Relaxed surfaces of ZnSe (F-43m)

Miller indices refer to the conventional cell with roughly a = 5.7 Å. A slab's termination, or an adsorbate's site, needn't be the most stable one. Unless it was free, the lattice is the bulk crystal's, which may come from another functional.

A (110) slab (8 Se and 8 Zn atoms), relaxed in r2SCAN:
16
Lattice="4.0065 0 0 0 5.666 0 0 0 27.9627" pbc="T T F"
Se 2.003 1.453 6.813
Zn 0 0.34 7.462
Zn 2.003 2.749 8.869
Se 0 4.176 9.006
Se 2.003 1.37 10.946
Zn 0 5.609 11.016
Zn 2.003 2.774 12.952
Se 0 4.192 13.002
Se 2.003 1.359 14.961
Zn 0 5.607 15.01
Zn 2.003 2.776 16.947
Se 0 4.203 17.016
Se 2.003 1.343 18.957
Zn 0 5.582 19.093
Zn 2.003 3.173 20.5
Se 0 4.286 21.15

A (100) slab (10 Se and 10 Zn atoms), relaxed in r2SCAN:
20
Lattice="5.666 0 0 0 5.666 0 0 0 28.1051" pbc="T T F"
Zn 0 0 8.159
Se 1.584 1.582 8.32
Se 4.082 4.084 8.32
Zn 2.833 0 9.787
Zn 0 2.833 9.783
Se 4.262 1.406 11.22
Se 1.404 4.26 11.22
Zn 2.833 2.833 12.62
Zn 0 0 12.65
Se 1.425 1.417 14.053
Se 4.241 4.25 14.053
Zn 2.833 0 15.485
Zn 0 2.833 15.455
Se 4.262 1.427 16.885
Se 1.404 4.24 16.885
Zn 0 0 18.322
Zn 2.833 2.833 18.318
Se 1.584 1.251 19.786
Se 4.082 4.415 19.786
Zn 0 2.833 19.946
